Relaxed structures from a DFT study of the reaction H2S(g) → SH* + H* (dissociative adsorption) at two bonded surface atoms (bare Ge and bare Ge) on otherwise H-covered Ge(110)

They can include metastable forms and reference structures, such as a clean host or a free molecule. Learned potentials proposed many of the starting structures, and made any amorphous part.

A slab (Ge60H24S), relaxed in r2SCAN+rVV10 with the first 24 atoms held:
85
Lattice="12.0007 0 0 0 11.3144 0 0 0 25" pbc="T T F"
H 0 0.889 6
H 4 0.889 6
H 8.001 0.889 6
H 2 3.354 6
H 6 3.354 6
H 10.001 3.354 6
H 0 6.546 6
H 4 6.546 6
H 8.001 6.546 6
H 2 9.011 6
H 6 9.011 6
H 10.001 9.011 6
Ge 0 0 7.257
Ge 4 0 7.257
Ge 8.001 0 7.257
Ge 2 4.243 7.257
Ge 6 4.243 7.257
Ge 10.001 4.243 7.257
Ge 0 5.657 7.257
Ge 4 5.657 7.257
Ge 8.001 5.657 7.257
Ge 2 9.9 7.257
Ge 6 9.9 7.257
Ge 10.001 9.9 7.257
Ge 4.003 1.415 9.235
Ge 7.995 1.415 9.238
Ge 11.999 1.415 9.236
Ge 2 2.823 9.232
Ge 6 2.831 9.237
Ge 9.998 2.825 9.236
Ge 0.001 7.075 9.234
Ge 4 7.068 9.246
Ge 7.999 7.072 9.237
Ge 2.004 8.484 9.236
Ge 5.998 8.483 9.236
Ge 9.999 8.486 9.237
Ge 7.99 0.003 11.234
Ge 5.993 4.242 11.229
Ge 9.997 4.245 11.223
Ge 2.01 4.253 11.214
Ge -0.001 5.658 11.224
Ge 7.994 5.655 11.228
Ge 2.006 9.894 11.232
Ge 5.999 9.885 11.236
Ge 9.993 9.907 11.226
Ge 0.006 11.31 11.227
Ge 4.005 11.309 11.224
Ge 4.005 5.674 11.26
Ge 4.026 1.422 13.21
Ge 7.984 1.428 13.224
Ge 11.994 1.425 13.217
Ge 2.013 2.818 13.207
Ge 9.992 2.83 13.216
Ge 6 2.87 13.248
Ge 7.991 7.052 13.232
Ge 11.999 7.099 13.2
Ge 5.975 8.449 13.218
Ge 2.033 8.466 13.214
Ge 9.979 8.479 13.207
Ge 3.995 6.991 13.331
Ge 2.157 4.508 14.983
Ge 5.888 4.329 15.206
Ge 9.999 4.259 15.185
Ge 7.971 5.614 15.204
Ge 11.997 5.654 15.163
Ge 2.001 9.901 15.187
Ge 6.015 9.886 15.184
Ge 9.976 9.899 15.182
Ge 4.016 11.27 15.161
Ge 7.992 11.303 15.189
Ge 11.986 11.265 15.157
Ge 4.052 5.971 15.624
H 4.043 0.85 16.436
H 11.956 0.839 16.437
H 6 3.364 16.416
H 10.049 3.357 16.438
H 0.035 6.539 16.425
H 8.023 6.536 16.44
H 9.997 9.015 16.443
H 7.994 0.865 16.457
H 1.996 9.029 16.456
H 6.002 9.019 16.456
H 1.046 2.215 16.715
H 2.998 2.277 16.818
S 1.978 3.137 17.083

A slab (Ge60H24S), relaxed in r2SCAN+rVV10 with the first 24 atoms held:
85
Lattice="12.0007 0 0 0 11.3144 0 0 0 25" pbc="T T F"
H 0 0.889 6
H 4 0.889 6
H 8.001 0.889 6
H 2 3.354 6
H 6 3.354 6
H 10.001 3.354 6
H 0 6.546 6
H 4 6.546 6
H 8.001 6.546 6
H 2 9.011 6
H 6 9.011 6
H 10.001 9.011 6
Ge 0 0 7.257
Ge 4 0 7.257
Ge 8.001 0 7.257
Ge 2 4.243 7.257
Ge 6 4.243 7.257
Ge 10.001 4.243 7.257
Ge 0 5.657 7.257
Ge 4 5.657 7.257
Ge 8.001 5.657 7.257
Ge 2 9.9 7.257
Ge 6 9.9 7.257
Ge 10.001 9.9 7.257
Ge -0.001 1.415 9.236
Ge 4.004 1.416 9.234
Ge 7.997 1.416 9.236
Ge 2.001 2.823 9.233
Ge 6.001 2.832 9.237
Ge 9.999 2.826 9.236
Ge 0.002 7.076 9.233
Ge 4.001 7.068 9.246
Ge 8 7.072 9.237
Ge 2.004 8.484 9.235
Ge 5.999 8.482 9.235
Ge 10 8.485 9.236
Ge 7.992 0.005 11.232
Ge 5.996 4.243 11.229
Ge 9.999 4.246 11.223
Ge 2.01 4.255 11.216
Ge 0 5.66 11.223
Ge 7.997 5.658 11.228
Ge 2.007 9.896 11.228
Ge 6.001 9.888 11.232
Ge 9.995 9.907 11.224
Ge 0.005 11.311 11.226
Ge 4.006 11.31 11.221
Ge 4.007 5.674 11.26
Ge 4.026 1.422 13.207
Ge 7.985 1.427 13.223
Ge 11.989 1.418 13.218
Ge 2.005 2.808 13.203
Ge 9.994 2.83 13.214
Ge 6.001 2.869 13.246
Ge 0 7.103 13.197
Ge 7.997 7.059 13.231
Ge 2.033 8.47 13.211
Ge 5.982 8.453 13.215
Ge 9.984 8.489 13.211
Ge 3.997 7.002 13.325
Ge 2.152 4.506 14.967
Ge 5.892 4.331 15.2
Ge 9.996 4.258 15.183
Ge 7.974 5.618 15.2
Ge 11.995 5.651 15.156
Ge 1.997 9.904 15.182
Ge 6.025 9.888 15.182
Ge 9.994 9.912 15.187
Ge 4.019 11.262 15.151
Ge 8.001 11.305 15.189
Ge 11.998 11.289 15.179
Ge 4.047 5.962 15.607
H 4.043 0.843 16.428
H 11.994 0.87 16.439
H 6 3.372 16.416
H 10.042 3.363 16.439
H 0.041 6.534 16.42
H 8.022 6.537 16.439
H 10.002 9.021 16.445
H 7.994 0.871 16.454
H 2.004 9.031 16.451
H 6.006 9.019 16.454
H 2.857 2.105 16.741
S 1.949 3.066 17.073
H 2.877 3.796 17.727

A slab (Ge60H24S), relaxed in r2SCAN+rVV10 with the first 24 atoms held:
85
Lattice="12.0007 0 0 0 11.3144 0 0 0 25" pbc="T T F"
H 0 0.889 6
H 4 0.889 6
H 8.001 0.889 6
H 2 3.354 6
H 6 3.354 6
H 10.001 3.354 6
H 0 6.546 6
H 4 6.546 6
H 8.001 6.546 6
H 2 9.011 6
H 6 9.011 6
H 10.001 9.011 6
Ge 0 0 7.257
Ge 4 0 7.257
Ge 8.001 0 7.257
Ge 2 4.243 7.257
Ge 6 4.243 7.257
Ge 10.001 4.243 7.257
Ge 0 5.657 7.257
Ge 4 5.657 7.257
Ge 8.001 5.657 7.257
Ge 2 9.9 7.257
Ge 6 9.9 7.257
Ge 10.001 9.9 7.257
Ge -0.001 1.415 9.237
Ge 4.005 1.415 9.236
Ge 7.993 1.415 9.237
Ge 2.001 2.823 9.233
Ge 5.999 2.832 9.237
Ge 9.998 2.824 9.236
Ge 0.001 7.076 9.231
Ge 4 7.067 9.248
Ge 7.999 7.072 9.237
Ge 2.005 8.484 9.236
Ge 5.998 8.483 9.236
Ge 9.998 8.485 9.236
Ge 7.987 0.005 11.233
Ge 5.993 4.24 11.231
Ge 9.997 4.246 11.222
Ge 2.009 4.251 11.218
Ge -0.001 5.659 11.219
Ge 7.994 5.656 11.229
Ge 2.01 9.897 11.229
Ge 5.997 9.881 11.238
Ge 9.991 9.912 11.22
Ge 0.006 11.309 11.226
Ge 4.008 11.311 11.225
Ge 4.005 5.671 11.262
Ge 4.03 1.411 13.219
Ge 7.984 1.426 13.227
Ge 11.994 1.415 13.22
Ge 2.015 2.801 13.206
Ge 9.996 2.824 13.211
Ge 5.999 2.867 13.249
Ge 7.993 7.057 13.231
Ge 11.995 7.122 13.176
Ge 5.974 8.45 13.227
Ge 2.034 8.475 13.213
Ge 9.973 8.493 13.203
Ge 3.989 6.991 13.332
Ge 2.154 4.514 14.953
Ge 0.004 5.672 15.124
Ge 5.902 4.323 15.209
Ge 10.012 4.268 15.17
Ge 7.979 5.618 15.203
Ge 2.006 9.906 15.186
Ge 6.005 9.893 15.189
Ge 9.984 9.907 15.181
Ge 4.012 11.285 15.185
Ge 7.992 11.299 15.19
Ge 11.995 11.274 15.173
Ge 4.053 5.952 15.625
H 11.971 0.844 16.442
H 4.025 0.865 16.442
H 6.021 3.366 16.422
H 10.086 3.376 16.435
H 0.059 6.532 16.407
H 8.036 6.536 16.442
H 1.996 9.023 16.448
H 9.997 9.01 16.435
H 7.995 0.867 16.454
H 6.007 9.018 16.456
H 0.516 3.079 17.117
S 1.865 3.105 17.105
H 1.922 4.214 17.87
